Relaxed structures: Sc2BiSbSe6

Shear strain was applied to Sc2BiSbSe6 between [001] and [010]. The strain is the decrease of the right angle between them, in hundredths of a radian. Indices refer to the conventional cell of the ordered crystal (Cm). On the hexagonal axes of the simpler crystal in which Sb and Bi aren't told apart, [001] is of the type <10-10> and [010] is of the type <11-20>. Only the atoms relaxed in the strained cells.

Sc2BiSbSe6 (Cm), relaxed in HSE06+D3 (VASP):
{"group": "Cm", "cell": {"a": 19.351, "b": 3.956, "c": 6.854, "beta": 96.83}, "sites": [["Bi", "2a", 0.1906, 0, 0.3987], ["Sb", "2a", 0.195, 0.5, 0.8955], ["Sc", "2a", 0.4988, 0.5, 0.9999], ["Sc", "2a", 0.4992, 0, 0.4998], ["Se", "2a", 0.0858, 0.5, 0.1956], ["Se", "2a", 0.0867, 0, 0.6957], ["Se", "2a", 0.2732, 0, 0.0822], ["Se", "2a", 0.2739, 0.5, 0.6003], ["Se", "2a", 0.4305, 0.5, 0.3101], ["Se", "2a", 0.4312, 0, 0.8105]]}

Sc2BiSbSe6 (Cm), +1.5% shear strain between [001] and [010], relaxed in HSE06+D3 (VASP):
10
Lattice="0.0297 3.9553 0 6.8532 0.0514 0.0007 -1.1633 -1.9862 -9.606" pbc="T T T"
Sc 5.692 -1.929 -9.583
Sc 2.279 0.021 -9.59
Se 4.564 0.051 -8.283
Se 1.151 2.002 -8.271
Se 3.5 1.99 -5.263
Se -0.064 -0.021 -5.248
Bi 2.294 0.008 -3.661
Sb 5.704 2.003 -3.746
Se 4.569 0.042 -1.664
Se 1.159 1.998 -1.648

Sc2BiSbSe6 (Cm), +1.5% shear strain between [001] and [010], relaxed in rVV10 (our DFT code):
10
Lattice="0.0302 4.0216 0 6.9654 0.0522 -0.0001 -1.1812 -2.0196 -9.5604" pbc="T T T"
Sc 2.316 0.019 -9.494
Sc 5.815 2.057 -9.49
Se 4.639 0.049 -8.17
Se 1.17 2.033 -8.153
Se 3.542 2.024 -5.35
Se -0.047 -0.018 -5.342
Sb 5.802 2.04 -3.79
Bi 2.33 0.01 -3.696
Se 4.644 0.043 -1.61
Se 1.176 2.031 -1.596

Sc2BiSbSe6 (Cm), +1.5% shear strain between [001] and [010], relaxed in r2SCAN+D3(BJ) (our DFT code):
10
Lattice="0.0297 3.956 0 6.8535 0.0514 -0.0001 -1.1623 -1.9866 -9.539" pbc="T T T"
Sc 2.28 0.021 -9.5
Sc 5.722 2.026 -9.496
Se 4.565 0.05 -8.193
Se 1.151 2.001 -8.178
Se -0.054 -0.02 -5.266
Se 3.493 1.991 -5.273
Sb 5.706 2.004 -3.751
Bi 2.293 0.008 -3.65
Se 4.569 0.042 -1.637
Se 1.159 1.998 -1.62

Sc2BiSbSe6 (Cm), +3% shear strain between [001] and [010], relaxed in HSE06+D3 (VASP):
10
Lattice="0.0594 3.9553 0 6.8532 0.1027 0.0007 -1.1781 -1.9948 -9.606" pbc="T T T"
Sc 5.677 -1.881 -9.582
Sc 2.278 0.042 -9.59
Se 4.564 0.102 -8.282
Se 1.166 2.026 -8.27
Se 3.514 2.002 -5.263
Se -0.064 -0.041 -5.249
Bi 2.292 0.015 -3.661
Sb 5.716 2.028 -3.746
Se 4.57 0.084 -1.665
Se 1.177 2.019 -1.648

Sc2BiSbSe6 (Cm), +3% shear strain between [001] and [010], relaxed in rVV10 (our DFT code):
10
Lattice="0.0603 4.0216 0 6.9654 0.1045 -0.0001 -1.1963 -2.0283 -9.5604" pbc="T T T"
Sc 2.316 0.039 -9.494
Sc 5.83 2.104 -9.489
Se 4.639 0.099 -8.17
Se 1.185 2.055 -8.153
Se 3.558 2.037 -5.35
Se -0.046 -0.036 -5.342
Sb 5.816 2.068 -3.79
Bi 2.328 0.02 -3.696
Se 4.646 0.087 -1.611
Se 1.193 2.051 -1.596

Sc2BiSbSe6 (Cm), +3% shear strain between [001] and [010], relaxed in r2SCAN+D3(BJ) (our DFT code):
10
Lattice="0.0594 3.956 0 6.8535 0.1028 -0.0001 -1.1771 -1.9952 -9.539" pbc="T T T"
Sc 5.677 -1.883 -9.496
Sc 2.279 0.041 -9.5
Se 4.566 0.101 -8.193
Se 1.166 2.025 -8.178
Se -0.054 -0.04 -5.266
Se 3.508 2.003 -5.273
Sb 5.719 2.029 -3.751
Bi 2.291 0.017 -3.65
Se 4.57 0.084 -1.638
Se 1.177 2.02 -1.62

Sc2BiSbSe6 (Cm), +4.5% shear strain between [001] and [010], relaxed in HSE06+D3 (VASP):
10
Lattice="0.089 3.9553 0 6.8532 0.1541 0.0007 -1.193 -2.0034 -9.606" pbc="T T T"
Sc 5.661 -1.834 -9.581
Sc 2.278 0.064 -9.589
Se 4.564 0.153 -8.282
Se 1.181 2.05 -8.27
Se 3.53 2.014 -5.264
Se -0.063 -0.062 -5.249
Bi 2.288 0.021 -3.661
Sb 5.728 2.052 -3.747
Se 4.573 0.126 -1.666
Se 1.196 2.041 -1.648

Sc2BiSbSe6 (Cm), +4.5% shear strain between [001] and [010], relaxed in rVV10 (our DFT code):
10
Lattice="0.0905 4.0216 0 6.9654 0.1567 -0.0001 -1.2114 -2.037 -9.5604" pbc="T T T"
Sc 2.315 0.058 -9.493
Sc 5.844 2.15 -9.489
Se 4.639 0.148 -8.17
Se 1.2 2.077 -8.154
Se 3.573 2.051 -5.35
Se -0.046 -0.054 -5.341
Sb 5.827 2.096 -3.789
Bi 2.324 0.029 -3.697
Se 4.649 0.131 -1.612
Se 1.212 2.072 -1.597

Sc2BiSbSe6 (Cm), +4.5% shear strain between [001] and [010], relaxed in r2SCAN+D3(BJ) (our DFT code):
10
Lattice="0.089 3.956 0 6.8535 0.1542 -0.0001 -1.192 -2.0038 -9.539" pbc="T T T"
Sc 5.662 -1.836 -9.494
Sc 2.279 0.061 -9.499
Se 4.565 0.151 -8.193
Se 1.181 2.048 -8.178
Se -0.053 -0.06 -5.267
Se 3.523 2.016 -5.273
Sb 5.73 2.054 -3.752
Bi 2.288 0.024 -3.65
Se 4.573 0.127 -1.639
Se 1.195 2.041 -1.62
